Relaxed point defects in GaSb2Al3As2 (P-4m2)

Each is one defect in a periodic cell, named by the atoms that it adds and removes. Nearby atoms may have rearranged, and its site needn't be the most stable one. Unless it was free, the lattice is the bulk crystal's, which may come from another functional.

One interstitial H atom (Al24As16Ga8HSb16, charge +1), loosely relaxed in r2SCAN+rVV10:
65
Lattice="-8.3539 -8.3539 0 8.3539 -8.3539 0 0 -8.3539 11.7558" pbc="T T T"
Ga -4.197 -12.503 0.011
Ga 4.161 -12.497 0.017
Ga -4.2 -8.35 0.018
Ga -0.038 -8.335 0.004
Ga 4.15 -8.343 0.01
Ga -0.032 -4.161 0.003
Sb -0.278 -14.598 1.38
Sb -4.191 -10.428 1.586
Sb -0.035 -10.421 1.573
Sb 4.163 -10.418 1.585
Sb -4.103 -6.246 1.572
Sb 0.016 -6.248 1.566
Sb 4.224 -6.246 1.573
Sb -0.034 -2.074 1.573
H 1.446 -14.577 1.814
Al -6.29 -10.435 3.151
Al -2.108 -10.418 3.183
Al 2.065 -10.412 3.151
Al 6.246 -10.423 3.182
Al -2.039 -6.244 3.209
Al 2.103 -6.245 3.166
Al -2.112 -14.597 3.3
Al 2.287 -14.596 3.325
As 2.047 -16.708 4.537
As -6.291 -12.511 4.522
As 2.049 -12.488 4.543
As 6.247 -12.504 4.547
As -2.106 -8.338 4.548
As 2.063 -8.334 4.52
As -2.106 -16.705 4.573
As -2.107 -12.491 4.573
Al -0.013 -20.863 5.892
Al -0.021 -16.685 5.924
Al 4.157 -16.693 5.891
Al -4.219 -12.511 5.893
Al -0.022 -12.512 5.925
Al 4.159 -12.505 5.894
Al -0.011 -8.336 5.891
Al 4.135 -8.333 5.891
As -4.206 -14.6 7.24
As 4.141 -14.6 7.229
As -4.215 -10.427 7.234
As 4.138 -10.415 7.233
As -0.019 -6.246 7.237
As -0.007 -18.78 7.251
As -0.023 -14.599 7.264
As -0.008 -10.418 7.253
Al -2.118 -18.754 8.568
Al 2.075 -18.774 8.622
Al -6.29 -14.598 8.598
Al -2.122 -14.601 8.61
Al 2.072 -14.599 8.616
Al 6.239 -14.599 8.575
Al -2.119 -10.442 8.572
Al 2.075 -10.424 8.622
Sb -2.165 -20.843 10.139
Sb 6.188 -16.706 10.143
Sb 2.072 -20.874 10.207
Sb -6.285 -16.677 10.206
Sb -2.124 -16.693 10.196
Sb 2.058 -16.685 10.214
Sb -2.118 -12.509 10.195
Sb 2.065 -12.514 10.213
Ga -0.076 -20.779 11.666
Ga -0.073 -8.42 11.672

One interstitial H atom (Al24As16Ga8HSb16, charge -1), loosely relaxed in r2SCAN+rVV10:
65
Lattice="-8.3539 -8.3539 0 8.3539 -8.3539 0 0 -8.3539 11.7558" pbc="T T T"
Ga -4.158 -12.598 0.075
Ga 4.156 -12.596 0.071
Ga -4.192 -8.288 0.075
Ga 4.191 -8.286 0.078
Sb -0.001 -14.621 1.313
Sb -0.004 -10.459 1.536
Sb -0.006 -2.078 1.536
Sb -4.176 -10.442 1.559
Sb 4.177 -10.445 1.559
Sb 0.001 -6.269 1.558
Sb -4.365 -6.263 1.723
Sb 4.369 -6.264 1.729
Al -6.271 -10.457 3.144
Al 2.082 -10.432 3.145
Al -2.126 -6.267 3.123
Al 2.127 -6.266 3.125
Al 6.268 -10.461 3.153
Al -2.085 -10.428 3.153
Al -1.659 -14.621 3.342
Al 1.663 -14.621 3.336
H -0.009 -14.629 4.188
As -2.083 -16.764 4.54
As 2.071 -16.763 4.536
As -6.285 -12.539 4.507
As -2.08 -12.478 4.542
As 2.069 -12.479 4.539
As 6.275 -12.543 4.511
As -2.078 -8.344 4.511
As 2.068 -8.348 4.505
Al -4.184 -12.533 5.845
Al 4.178 -12.532 5.845
Al -4.175 -8.356 5.844
Al 4.168 -8.356 5.844
Al 0 -20.876 5.886
Al -0.004 -16.702 5.893
Al -0.004 -12.531 5.9
Al 0 -8.362 5.886
As -4.168 -14.622 7.205
As 4.166 -14.621 7.206
As -4.178 -10.446 7.195
As 4.174 -10.441 7.196
As 0.004 -6.266 7.231
As 0.001 -18.798 7.269
As 0.003 -14.619 7.272
As 0 -10.438 7.273
Al -2.117 -18.778 8.586
Al 2.119 -18.777 8.591
Al -6.251 -14.622 8.578
Al -2.091 -14.621 8.606
Al 2.098 -14.621 8.611
Al 6.259 -14.621 8.573
Al -2.118 -10.462 8.59
Al 2.12 -10.462 8.595
Sb -2.143 -20.875 10.154
Sb 2.135 -20.873 10.156
Sb -6.216 -16.721 10.163
Sb -2.125 -16.702 10.213
Sb 2.118 -16.699 10.219
Sb 6.208 -16.719 10.158
Sb -2.124 -12.54 10.215
Sb 2.119 -12.543 10.22
Ga -0.002 -20.836 11.628
Ga -0.003 -8.407 11.63
Ga -0.004 -16.708 11.741
Ga -0.003 -12.539 11.742
